Relaxed structures from a DFT study of these cases:
- Nb in place of one Mo atom in the top plane of the Mo(110) surface
- Nb in place of one Mo atom 2.1 Å below the Mo(110) surface
- Nb in place of one Mo atom 4.4 Å below the Mo(110) surface

They can include metastable forms, forms that only their symmetry keeps from distorting, and reference structures, such as a clean host or a free molecule. Many lattices were held, and may come from another functional. Learned potentials proposed many of the starting structures, and made any amorphous part.

A slab (47 Mo and 1 Nb atoms), relaxed in rev-vdW-DF2 with the first 16 atoms held:
48
Lattice="7.7127 0 0 -2.5709 7.2716 0 0 0 24.6" pbc="T T F"
Mo 0 0 5.5
Mo 2.571 0.909 5.5
Mo 5.142 1.818 5.5
Mo 0 2.727 5.5
Mo 2.571 3.636 5.5
Mo 5.142 4.545 5.5
Mo 0 5.454 5.5
Mo 2.571 6.363 5.5
Mo 3.856 0 7.727
Mo 6.427 0.909 7.727
Mo 1.286 1.818 7.727
Mo 3.856 2.727 7.727
Mo -1.286 3.636 7.727
Mo 1.286 4.545 7.727
Mo 3.856 5.454 7.727
Mo -1.286 6.363 7.727
Mo 2.571 0.909 9.954
Mo 5.142 1.818 9.961
Mo 0 2.727 9.954
Mo 2.572 3.636 9.959
Mo 5.141 4.545 9.957
Mo 0 5.454 9.961
Mo 2.572 6.362 9.957
Mo -2.571 7.271 9.959
Mo 6.428 0.91 12.184
Mo 1.286 1.818 12.189
Mo 3.856 2.725 12.184
Mo 6.425 3.637 12.189
Mo 1.285 4.543 12.184
Mo 3.857 5.453 12.187
Mo -1.284 6.363 12.184
Mo 1.289 7.269 12.189
Mo 2.567 0.911 14.416
Mo 5.143 1.817 14.426
Mo 0.005 2.723 14.416
Mo 2.577 3.643 14.436
Mo 5.145 4.542 14.424
Mo 0.001 5.453 14.426
Mo 2.569 6.363 14.424
Mo 5.137 7.263 14.437
Mo 6.432 0.935 16.549
Mo 3.854 2.698 16.55
Mo 1.262 4.531 16.549
Mo -1.259 6.373 16.549
Mo 1.287 1.817 16.557
Mo -1.284 3.635 16.554
Mo 1.288 7.27 16.554
Nb 3.859 5.452 16.683

A slab (47 Mo and 1 Nb atoms), relaxed in rev-vdW-DF2 with the first 16 atoms held:
48
Lattice="7.7127 0 0 -2.5709 7.2716 0 0 0 24.6" pbc="T T F"
Mo 0 0 5.5
Mo 2.571 0.909 5.5
Mo 5.142 1.818 5.5
Mo 0 2.727 5.5
Mo 2.571 3.636 5.5
Mo 5.142 4.545 5.5
Mo 0 5.454 5.5
Mo 2.571 6.363 5.5
Mo 3.856 0 7.727
Mo 6.427 0.909 7.727
Mo 1.286 1.818 7.727
Mo 3.856 2.727 7.727
Mo -1.286 3.636 7.727
Mo 1.286 4.545 7.727
Mo 3.856 5.454 7.727
Mo -1.286 6.363 7.727
Mo 2.571 0.908 9.957
Mo 5.143 1.819 9.958
Mo 0.001 2.725 9.962
Mo 2.572 3.637 9.958
Mo 5.142 4.544 9.953
Mo -0.001 5.452 9.958
Mo 2.57 6.363 9.962
Mo 5.141 7.27 9.958
Mo 6.427 0.908 12.19
Mo 1.279 1.821 12.181
Mo 3.861 2.733 12.184
Mo 6.425 3.636 12.186
Mo 1.285 4.544 12.19
Mo 3.858 5.451 12.186
Mo -1.291 6.354 12.184
Mo 1.291 7.266 12.18
Nb 2.57 0.907 14.429
Mo 5.156 1.826 14.436
Mo -0.01 2.732 14.44
Mo 2.574 3.651 14.436
Mo 5.141 4.543 14.437
Mo -0.005 5.435 14.436
Mo 2.579 6.354 14.44
Mo 5.126 7.26 14.436
Mo 6.425 0.908 16.562
Mo 1.266 1.829 16.587
Mo 3.858 2.731 16.563
Mo 6.421 3.638 16.579
Mo 1.283 4.544 16.563
Mo 3.858 5.45 16.579
Mo -1.292 6.356 16.563
Mo 1.301 7.258 16.586

A slab (47 Mo and 1 Nb atoms), relaxed in rev-vdW-DF2 with the first 16 atoms held:
48
Lattice="7.7127 0 0 -2.5709 7.2716 0 0 0 24.6" pbc="T T F"
Mo 0 0 5.5
Mo 2.571 0.909 5.5
Mo 5.142 1.818 5.5
Mo 0 2.727 5.5
Mo 2.571 3.636 5.5
Mo 5.142 4.545 5.5
Mo 0 5.454 5.5
Mo 2.571 6.363 5.5
Mo 3.856 0 7.727
Mo 6.427 0.909 7.727
Mo 1.286 1.818 7.727
Mo 3.856 2.727 7.727
Mo -1.286 3.636 7.727
Mo 1.286 4.545 7.727
Mo 3.856 5.454 7.727
Mo -1.286 6.363 7.727
Mo 2.562 0.915 9.949
Mo 2.58 6.356 9.949
Mo 0 0 9.961
Mo 5.144 1.821 9.959
Mo -0.003 2.729 9.956
Mo 2.571 3.636 9.961
Mo 5.145 4.542 9.956
Mo -0.002 5.451 9.959
Nb 3.857 0 12.195
Mo 6.443 0.918 12.193
Mo 1.278 1.823 12.195
Mo 3.86 2.744 12.193
Mo -1.285 3.636 12.195
Mo 1.282 4.527 12.193
Mo 3.864 5.448 12.195
Mo -1.301 6.354 12.193
Mo 0 0 14.442
Mo 5.146 1.823 14.445
Mo -0.003 2.729 14.445
Mo 2.571 3.636 14.442
Mo 5.145 4.543 14.445
Mo -0.004 5.448 14.445
Mo 2.564 0.914 14.453
Mo 2.578 6.357 14.453
Mo 3.856 0.001 16.571
Mo 6.427 0.911 16.573
Mo 1.289 1.816 16.564
Mo 3.856 2.728 16.573
Mo -1.286 3.637 16.571
Mo 1.284 4.544 16.573
Mo 3.851 5.458 16.564
Mo -1.287 6.362 16.573
